Relaxed structures: amorphous Si55P23La12Ca10 oxide

A learned potential made each cell by melting and quenching, and DFT then relaxed it at 0 K.

A cell of the glass, with its volume free (Ca3La4O67P8Si19), relaxed in r2SCAN+rVV10:
101
Lattice="11.3667 0 0 0 11.3667 0 0 0 11.3667" pbc="T T T"
Si 1.857 4.358 0.09
O 10.639 7.07 0.34
O 6.919 8.687 0.361
O 3.411 4.247 0.537
O 1.628 8.42 0.458
Si 0.865 7.014 0.61
O 7.835 0.123 0.669
Si 4.625 3.2 0.718
Si 9.186 6.516 0.768
Si 4.144 0.226 0.946
O 10.387 1.215 0.873
Si 1.452 9.914 0.998
O 2.8 10.737 1.172
O 5.902 3.949 1.322
O 4.059 1.809 1.361
O 0.965 4.122 1.434
O 9.316 4.994 1.45
O 9.861 9.597 1.492
O 5.385 10.89 1.66
P 7.107 8.24 1.76
Si 6.97 11.036 1.943
O 8.443 7.385 1.962
O 1.053 6.633 2.175
Si 10.598 1.469 2.441
O 6.031 7.4 2.386
O 0.722 9.978 2.485
O 7.352 9.558 2.639
Si 1.021 5.121 2.733
O 9.642 2.701 2.827
P 10.469 9.946 2.779
Si 9.644 4.31 2.894
O 7.216 0.874 2.97
O 0.733 1.824 2.979
O 10.176 0.087 3.187
O 11.013 4.86 3.535
La 6.006 5.262 3.461
O 2.323 4.94 3.609
O 2.6 0.373 3.806
O 8.44 4.66 3.914
O 10.29 9.167 4.059
P 1.586 1.359 4.25
O 4.551 3.837 4.298
Si 7.145 1.001 4.586
Si 3.049 4.044 4.742
O 2.169 2.661 4.837
O 7.354 2.563 4.943
O 3.163 8.223 4.854
Ca 1.727 9.886 4.875
O 5.59 0.686 4.979
O 5.308 6.898 5.021
O 5.42 9.388 5.062
O 8.165 11.305 5.209
O 0.63 0.767 5.29
Si 8.223 3.846 5.394
P 4.533 8.11 5.42
La 8.325 9.09 5.754
O 7.206 4.974 5.949
Si 5.079 10.831 5.872
O 9.545 3.443 6.138
O 2.856 4.847 6.127
O 3.574 10.872 6.321
La 10.369 1.523 7.045
O 4.526 8.274 6.998
O 0.898 9.514 7.005
O 6.258 10.64 7.047
O 10.175 7.988 7.114
O 9.917 10.403 7.143
O 7.22 7.333 7.231
Si 6.741 5.784 7.318
O 5.135 5.424 7.356
Si 3.563 5.261 7.509
P 10.867 9.25 7.507
O 8.024 0.996 7.822
O 0.964 2.608 7.779
O 2.97 6.699 8.062
Ca 2.384 10.948 8.118
P 6.911 0.096 8.243
P 3.905 7.907 8.44
O 5.695 1.073 8.592
O 3.12 4.167 8.6
O 7.339 5.003 8.59
Si 2.067 2.951 8.84
O 3.097 9.058 8.921
O 0.337 0.312 8.959
O 3.15 1.667 8.999
O 10.981 9.299 9.179
O 5.035 7.49 9.317
O 7.171 10.42 9.272
Ca 7.169 8.098 9.578
Si 4.604 1.452 9.704
P 11.083 10.697 9.899
O 1.478 3.261 10.345
O 9.67 11.087 10.288
O 5.12 2.762 10.533
O 8.616 2.198 10.565
La 7.442 4.125 10.571
O 4.397 0.209 10.7
O 8.23 6.343 10.883
O 1.553 5.9 11.016
O 0.6 10.601 11.145
Si 9.061 0.881 11.317

A cell of the glass, with its volume free (Ca4La4O68P8Si19), relaxed in r2SCAN+rVV10:
103
Lattice="11.3045 0 0 0 11.3045 0 0 0 11.3045" pbc="T T T"
P 2.563 1.969 0.107
Si 9.275 4.014 0.098
O 8.782 7.836 0.163
O 4.414 8.645 0.222
O 6.208 6.951 0.376
O 10.708 4.543 0.498
O 3.762 6.181 0.478
Si 7.806 6.647 0.643
Si 7.561 11.227 0.593
O 6.399 1.099 0.695
O 1.725 0.97 0.839
O 2.902 3.229 0.879
P 4.739 7.21 0.853
O 8.681 3.026 1.277
P 0.432 8.427 1.505
La 1.277 5.201 1.641
O 1.921 8.531 1.754
O 11.056 9.716 1.982
O 8.039 10.734 2.05
O 11.05 7.246 2.193
O 7.932 6.614 2.288
O 4.775 7.489 2.377
La 1.998 10.854 2.845
Si 8.954 3.023 2.855
Ca 4.064 3.161 2.863
O 3.223 5.242 2.996
O 5.743 5.205 3.042
O 3.97 1.004 3.205
O 10.528 3.33 3.17
Ca 9.518 8.675 3.33
O 1.682 3.164 3.419
Si 7.274 5.584 3.385
Si 4.424 6.193 3.408
O 0.202 1.074 3.507
O 8.449 1.656 3.541
O 8.141 4.251 3.54
Si 7.937 0.095 3.56
O 6.374 0.019 3.893
P 0.39 2.528 3.912
O 0.8 5.727 4.078
Si 4.8 0.131 4.291
O 3.968 10.071 4.35
O 8.929 10.559 4.477
O 7.251 6.409 4.777
O 4.23 6.668 4.884
O 0.374 8.312 4.866
O 9.742 6.754 4.968
Si 0.088 6.68 5.12
O 4.419 3.444 5.204
O 1.17 10.607 5.167
O 0.216 2.679 5.41
Ca 10.459 0.503 5.714
La 2.379 4.684 5.661
O 4.922 0.908 5.763
Si 8.453 6.378 5.855
Ca 3.897 8.549 5.925
O 6.873 2.817 6.027
P 0.722 9.414 6.009
Si 5.258 2.44 6.099
O 8.547 4.932 6.535
O 0.534 6.218 6.585
O 6.037 8.945 6.598
O 10.782 9.778 6.767
O 8.176 7.579 6.927
O 1.824 8.809 6.856
Si 7.914 3.542 7.019
O 9.099 2.552 7.448
O 3.33 6.468 7.377
P 6.794 8.03 7.483
O 6.056 6.629 7.603
O 2.429 3.702 7.696
O 4.994 2.635 7.766
Si 4.592 6.299 8.278
O 7.029 3.929 8.38
O 0.059 3.285 8.609
La 1.142 7.061 8.698
O 7.988 10.799 8.698
Si 10.02 2.492 8.826
P 5.607 3.56 8.809
O 10.267 0.884 8.941
O 6.991 8.59 8.888
Si 1.588 3.686 9.048
O 4.806 4.838 8.975
O 10.219 7.143 9.25
O 4.874 9.772 9.326
O 5.965 0.525 9.449
Si 6.576 10.233 9.43
O 4.53 7.335 9.516
Si 9.287 11.087 9.625
O 2.562 8.867 9.767
O 1.617 5.079 9.853
O 2.013 2.372 10.022
O 9.166 3.149 10.026
P 4.006 8.719 9.986
O 10.01 9.706 9.969
O 5.626 2.95 10.204
Si 10.018 8.163 10.427
Si 5.469 1.366 10.696
O 8.817 0.458 11.041
O 6.908 10.007 11.04
O 3.92 1.196 11.095
O 8.147 5.226 11.29
O 0.173 8.132 11.272

A cell of the glass, with its volume free (Ca3La4O67P8Si19), relaxed in r2SCAN+rVV10:
101
Lattice="11.249 0 0 0 11.249 0 0 0 11.249" pbc="T T T"
O 1.417 0.92 0.163
La 2.44 3.109 0.364
P 5.437 3.617 0.368
O 6.359 10.117 0.367
P 9.553 8.677 0.634
O 7.94 0.766 0.689
O 2.014 9.61 0.679
Ca 10.497 0.753 0.948
Si 5.077 10.784 1.014
O 4.535 4.622 1.052
O 9.357 4.717 1.249
O 0.365 5.898 1.221
O 6.617 3.119 1.264
O 3.345 7.417 1.323
O 10.207 9.812 1.343
O 0.16 3.351 1.421
O 8.964 7.575 1.551
Si 6.977 1.57 1.73
P 10.828 4.685 1.808
O 5.586 0.793 1.942
Si 2.904 8.859 1.872
O 4.288 9.812 2.021
O 6.417 6.637 2.098
O 2.391 4.619 2.599
Si 7.737 7.275 2.637
O 3.123 2.244 2.82
Ca 4.384 6.141 2.776
O 7.857 1.781 3.03
O 7.594 8.844 3.203
O 10.674 4.937 3.308
O 2.419 9.045 3.38
P 2.607 3.469 3.542
O 10.353 1.829 3.73
O 8.437 6.293 3.773
Si 8.829 2.126 4.25
O 5.788 10.363 4.239
La 3.47 11.009 4.22
O 1.32 0.47 4.265
O 1.331 3.14 4.353
Si 9.409 5.163 4.37
P 6.727 9.226 4.451
Si 0.481 1.739 4.628
O 8.707 3.713 4.575
O 3.609 4.072 4.634
O 6.057 7.917 4.825
O 8.485 1.107 5.422
O 4.476 1.865 5.435
O 7.805 9.727 5.476
P 4.429 3.296 5.843
O 10.029 5.596 5.783
O 5.661 4.152 5.926
O 10.825 7.954 6.133
O 0.076 1.941 6.191
Si 7.962 11.116 6.318
La 6.254 6.457 6.624
O 3.839 7.425 6.647
P 9.891 6.912 6.724
O 8.404 7.198 6.741
O 6.561 0.36 6.944
O 3.454 9.858 7.069
O 2.205 0.782 7.168
O 3.619 3.45 7.16
O 1.918 5.388 7.419
O 5.744 8.798 7.536
O 9.067 10.808 7.465
Si 0.881 1.644 7.56
P 4.282 8.542 7.598
La 1.388 7.477 7.704
O 10.45 6.538 8.08
Si 3.128 11.105 8.112
O 9.007 2.061 8.155
Si 2.487 4.134 8.191
O 7.566 4.526 8.343
Si 6.093 0.697 8.448
O 1.36 2.938 8.395
O 4.49 0.582 8.532
O 11.208 0.742 8.525
Si 9.608 0.583 8.597
O 6.525 2.212 8.878
Si 7.929 3.007 8.877
O 5.798 6.439 8.989
O 3.621 8.292 8.95
O 2.258 10.634 9.392
O 6.915 10.986 9.421
Si 6.865 5.446 9.553
O 3.044 4.404 9.686
O 9.284 0.137 10.117
O 1.508 6.816 10.101
O 8.664 3.334 10.333
O 10.617 5.196 10.312
O 6.093 4.335 10.445
O 8.085 5.937 10.499
Ca 3.784 6.594 10.461
Si 7.726 10.723 10.807
Si 9.16 4.785 10.852
Si 0.194 6.494 10.884
O 8.465 9.197 10.932
O 10.541 7.859 10.999
Si 2.355 10.903 11.011
O 4.646 2.448 11.133
O 3.924 0.015 11.236

A cell of the glass, with its volume free (Ca4La4O68P8Si19), relaxed in r2SCAN+rVV10:
103
Lattice="11.2522 0 0 0 11.2522 0 0 0 11.2522" pbc="T T T"
O 2.35 3.883 0.087
O 2.768 9.047 0.067
O 0.314 9.528 0.135
Si 5.707 4.751 0.318
Si 4.388 9.252 0.317
O 9.361 7.584 0.442
Si 9.933 6.071 0.736
O 8.596 10.045 0.834
O 6.548 5.99 0.89
P 1.538 9.427 0.935
O 4.497 10.639 1.143
O 4.935 8.03 1.18
O 0.166 6.167 1.431
O 4.625 4.236 1.459
Si 3.027 4.458 1.455
O 2.718 6.048 1.553
Si 8.85 8.647 1.616
Ca 0.461 1.765 1.803
La 6.001 1.853 1.796
O 1.898 10.699 1.773
O 8.972 5.488 1.912
Si 6.141 7.2 1.878
O 7.386 8.166 2.134
O 1.494 8.357 2.075
Si 1.424 6.73 2.247
O 10.084 3.304 2.313
Si 3.45 11.145 2.306
O 8.002 0.882 2.406
O 3.612 1.441 2.461
O 7.492 3.597 2.5
O 2.333 3.754 2.712
P 8.877 4.119 2.675
O 9.918 8.62 2.778
O 10.387 0.299 3.01
O 5.583 6.576 3.228
P 9.015 0.759 3.501
O 3.79 10.204 3.578
O 1.467 6.569 3.855
O 1.107 2.005 4.199
Si 2.29 3.058 4.194
O 9.03 4.585 4.19
O 5.76 1.502 4.334
O 8.571 10.743 4.383
O 9.062 1.903 4.482
La 10.958 9.539 4.532
Si 5.4 6.157 4.765
O 3.736 2.857 4.915
O 3.833 5.784 4.9
O 1.654 4.296 5.122
O 6.401 4.918 5.105
Si 2.244 5.825 5.11
O 1.704 10.127 5.142
Si 3.258 10.342 5.121
P 4.755 1.748 5.411
Si 7.988 4.872 5.474
O 6.362 10.063 5.59
O 3.781 0.538 5.672
O 5.816 7.433 5.657
La 10.668 2.955 5.78
O 8.361 6.402 5.841
Si 7.918 10.306 5.791
O 8.75 8.938 6.038
O 10.719 0.35 6.112
O 3.948 9.218 6.066
Si 5.484 8.858 6.291
O 10.741 7.444 6.39
O 1.83 6.506 6.484
O 8.524 3.875 6.594
Si 9.125 7.5 6.719
O 5.294 2.13 6.772
O 8.413 0.038 7.043
Si 0.448 6.444 7.346
P 9.991 0.06 7.393
O 11.057 4.929 7.437
O 6.049 8.989 7.783
O 4.464 6.436 8.053
O 10.218 1.419 8.202
O 10.385 10.113 8.156
O 8.903 7.291 8.27
O 6.424 4.825 8.574
Ca 8.734 4.993 8.68
O 0.634 6.934 8.856
P 5.46 5.941 9.001
La 6.003 2.354 9.067
O 2.037 2.894 9.124
O 8.402 2.639 9.285
Si 6.337 8.721 9.32
O 6.412 7.108 9.574
P 9.614 1.828 9.676
Ca 0.731 4.682 9.686
Ca 10.374 8.42 9.66
O 7.664 9.545 9.784
O 5.084 9.339 10.143
O 9.248 0.424 10.232
O 4.792 5.372 10.331
O 4.103 2.228 10.431
P 2.591 2.455 10.451
O 10.656 2.528 10.453
O 10.004 5.331 10.595
Si 7.947 10.814 10.828
O 6.733 0.584 10.918
O 6.503 3.457 11.139
O 1.857 1.429 11.251

A cell of the glass, with its volume free (Ca3La4O67P8Si19), relaxed in r2SCAN+rVV10:
101
Lattice="11.0757 0 0 0 11.0757 0 0 0 11.0757" pbc="T T T"
P 3.135 6.153 0
P 8.88 6.28 0.114
O 4.359 5.28 0.17
Si 1.592 11.069 0.212
O 1.209 9.536 0.283
O 9.465 4.793 0.365
O 4.631 9.012 0.636
O 0.244 3.231 0.656
O 8.077 6.639 1.338
O 2.629 6.759 1.256
O 7.199 3.131 1.361
P 10.557 4.323 1.4
O 9.724 9.436 1.36
O 1.89 0.906 1.483
O 7.023 9.558 1.476
La 6.061 5.116 1.768
O 0.216 5.458 1.946
La 0.645 7.937 1.885
Si 5.602 8.948 1.941
O 8.424 0.636 2.012
Si 8.454 10.085 2.019
Si 7.368 1.844 2.267
O 5.913 1.207 2.521
O 9.841 3.451 2.479
O 5.71 7.499 2.632
Si 2.062 1.643 2.917
O 2.049 3.209 2.966
O 4.954 9.909 3.15
O 8.065 4.958 3.373
Si 4.936 0.447 3.538
O 3.448 0.975 3.464
O 1.404 9.488 3.466
O 8.463 9.512 3.603
O 8.067 2.422 3.742
P 8.873 3.756 3.722
O 0.811 1.033 3.875
O 5.136 4.55 3.918
Ca 8.348 7.109 3.861
O 10.7 7.263 4.017
O 2.36 6.82 4.198
Si 0.972 10.58 4.494
Ca 2.724 4.401 4.629
O 9.755 3.842 4.927
Si 0.944 7.102 4.929
O 5.548 0.692 5.015
La 4.492 7.974 4.977
O 6.348 6.37 5.119
Si 8.98 9.811 5.11
O 10.48 10.47 5.138
P 5.915 4.898 5.224
O 6.915 3.951 5.745
O 2.125 10.882 5.663
O 8.048 11.017 5.699
O 2.839 2.333 5.847
O 8.775 8.376 5.819
La 9.989 1.751 5.934
O 0.849 5.752 5.935
O 1.005 8.37 6.008
O 5.938 9.426 6.081
Si 6.406 10.926 6.101
O 4.634 4.921 6.258
P 2.28 1.138 6.535
O 3.407 7.87 6.943
O 0.883 1.395 7.087
O 9.79 6.435 7.305
Si 0.256 6.019 7.438
Si 8.904 7.814 7.391
Si 1.935 8.278 7.381
O 6.349 0.701 7.502
O 3.291 0.635 7.635
Si 4.746 4.417 7.822
O 7.427 7.224 7.756
O 9.205 1.118 7.895
O 5.335 2.914 7.894
O 1.141 7.124 8.229
O 3.216 4.388 8.309
O 0.507 4.651 8.265
O 9.455 8.962 8.278
O 1.868 9.635 8.286
P 5.979 1.707 8.623
O 5.712 5.409 8.634
Si 3.098 10.574 8.82
Si 6.742 6.58 9.036
O 7.396 2.325 9.075
Si 1.839 4.297 9.123
O 4.368 9.603 9.092
P 8.72 1.466 9.277
O 1.471 2.8 9.603
O 5.234 1.165 9.742
O 9.734 2.575 9.787
O 6.038 7.708 9.942
O 7.886 5.911 10.035
O 3.467 7.298 10.042
O 2.731 0.242 10.181
O 8.548 0.328 10.198
Si 4.632 8.464 10.191
Ca 10.139 9.632 10.197
Si 0.154 2.305 10.386
O 1.989 5.316 10.396
O 0.234 0.726 10.635
O 9.99 7.189 10.805

A cell of the glass, with its volume free (Ca4La4O68P8Si19), relaxed in r2SCAN+rVV10:
103
Lattice="11.4524 0 0 0 11.4524 0 0 0 11.4524" pbc="T T T"
O 0.892 4.188 0.434
Si 5.817 1.576 0.514
O 8.022 4.97 0.699
O 5.086 0.206 0.76
P 5.881 8.366 1.002
O 7.073 7.347 1.103
O 4.519 7.721 1.219
Ca 4.058 5.384 1.607
O 2.453 0.909 1.773
O 6.429 2.458 1.794
Si 7.372 5.898 1.819
La 3.476 10.211 1.763
Si 0.706 4.222 2.009
O 6.059 9.408 2.103
O 3.481 3.228 2.291
O 10.645 4.633 2.399
P 2.517 2.139 2.61
O 1.695 5.377 2.621
O 6.099 5.358 2.605
O 1.236 8.436 2.576
O 1.061 2.777 2.672
O 8.492 6.178 2.975
P 6.937 2.236 3.246
O 7.489 0.853 3.352
O 8.212 3.209 3.446
Si 9.917 5.638 3.425
O 10.809 6.985 3.558
O 4.668 0.08 3.705
P 0.607 7.883 3.774
O 3.837 5.908 4.009
O 2.754 1.654 4.128
Si 2.283 5.629 4.127
O 2.426 10.546 4.103
O 5.963 2.735 4.291
La 6.819 10.247 4.262
P 3.372 0.208 4.494
O 10.353 2.111 4.698
O 1.532 7.004 4.673
O 10.047 11.073 4.723
Si 9.155 3.244 4.791
O 9.739 4.761 4.809
O 0.073 8.941 4.801
O 8.705 8.841 4.864
O 1.878 4.361 5.039
La 5.741 5.216 4.976
O 5.205 9.139 5.337
Si 10.044 9.502 5.291
P 10.663 0.818 5.524
O 0.611 0.591 5.873
O 3.551 0.26 6.002
O 8.288 2.916 6.133
O 7.074 0.52 6.156
O 4.258 3.817 6.167
Si 2.7 4.106 6.438
Ca 5.116 1.723 6.546
Ca 1.878 10.149 6.509
Si 5.003 8.404 6.731
O 9.735 0.905 6.768
O 5.787 6.946 6.771
Si 8.168 1.408 6.872
O 3.336 8.088 6.878
O 10.419 9.538 6.909
O 2.517 5.547 7.144
O 1.986 2.946 7.303
Si 2.78 6.93 7.865
O 5.362 9.222 8.089
O 8.336 9.229 8.335
P 9.794 9.478 8.349
O 7.87 1.506 8.434
O 1.402 7.449 8.485
O 1.697 10.427 8.615
O 4.838 1.493 8.787
O 0.169 1.689 8.778
Si 1.38 2.761 8.799
O 3.945 6.645 9
O 10.167 10.818 8.981
O 4.304 4.15 9.13
La 6.717 7.49 9.143
O 10.515 8.327 9.071
O 0.81 4.213 9.251
Si 4.162 2.582 9.734
O 8.361 6.081 9.691
Si 10.88 0.643 9.769
O 2.553 2.314 9.821
Si 0.461 7.769 9.756
Ca 5.022 10.771 9.834
Si 8.121 1.905 9.988
O 7.822 3.476 10.04
P 4.224 5.453 10.018
Si 1.634 10.364 10.198
O 9.609 1.405 10.421
Si 0.151 4.817 10.592
Si 8.546 4.81 10.618
O 5.58 5.777 10.583
O 0.175 6.432 10.581
O 10.09 4.344 10.726
O 1.025 8.903 10.714
O 0.502 -0.001 10.772
O 7.052 1.164 10.945
O 3.055 10.471 10.93
O 3.113 5.358 11
O 6.006 8.948 11.035
O 4.867 2.667 11.197
